Relaxed structures: Fd-3m LiGa(100) on Fm-3m TaN(100)

1 cell of LiGa(100) on 2 of TaN(100), with [01-1] along [001]; the film is strained by +1.1% and +1.1% in the plane and −0.9% along its normal. The learned potential PET-MAD placed the film on the substrate, for up to three pairs of terminations. DFT then relaxed up to 6 Å on each side of the interface, with the rest of the substrate held and the rest of the film rigid, and the same atoms of each slab alone.

The interface (8 Ga, 8 Li, 12 N and 12 Ta atoms), relaxed in r2SCAN+rVV10:
40
Lattice="3.1032 3.1032 0 -3.1032 3.1032 0 0 0 38.4" pbc="T T F"
N -0.277 3.003 7.003
N 2.826 3.003 7.003
Ta 1.272 1.448 7.365
Ta 1.272 4.551 7.365
Ta -0.238 3.025 9.29
Ta 2.865 3.025 9.29
N 1.314 1.476 9.541
N 1.314 4.58 9.541
N -0.301 3.011 11.545
N 2.802 3.011 11.545
Ta 1.259 1.462 11.756
Ta 1.259 4.565 11.756
Ta 2.657 2.785 13.738
Ta -0.239 2.834 13.779
N 1.236 4.471 13.942
N -1.911 4.278 13.997
N 2.715 2.818 15.986
N -0.23 2.973 15.975
Ta 1.171 1.277 16.223
Ta 1.326 4.537 16.157
Ta -0.411 2.779 18.198
N 1.108 4.295 18.201
Ta 2.897 2.984 18.33
N 1.352 1.438 18.393
Li 1.409 1.521 20.377
Ga -1.493 1.743 20.591
Li 3.032 3.166 22.02
Ga 0.087 3.31 22.065
Ga 1.577 1.702 23.628
Li -1.441 1.792 23.601
Ga 0.057 0.185 25.157
Li 0.101 3.334 25.166
Ga -1.468 1.76 26.728
Li 1.629 1.759 26.749
Li 0.083 0.205 28.28
Ga 0.081 3.314 28.266
Li -1.463 1.76 29.812
Ga 1.633 1.761 29.868
Ga 0.087 0.206 31.344
Li 0.083 3.308 31.741

The strained slab of Fd-3m LiGa(100) alone (8 Ga and 8 Li atoms), relaxed in r2SCAN+rVV10:
16
Lattice="3.1032 3.1032 0 -3.1032 3.1032 0 0 0 25.6" pbc="T T F"
Li 1.484 1.701 6.901
Ga -1.615 1.698 7.37
Ga -0.067 3.253 8.83
Li -0.064 0.146 8.891
Li -1.616 1.7 10.399
Ga 1.483 1.701 10.455
Ga -0.067 0.148 11.989
Li -0.067 3.255 12.011
Ga -1.617 1.701 13.556
Li 1.481 1.7 13.577
Li -0.065 0.145 15.109
Ga -0.068 3.255 15.095
Li -1.611 1.701 16.64
Ga 1.485 1.702 16.697
Ga -0.062 0.147 18.172
Li -0.066 3.249 18.569
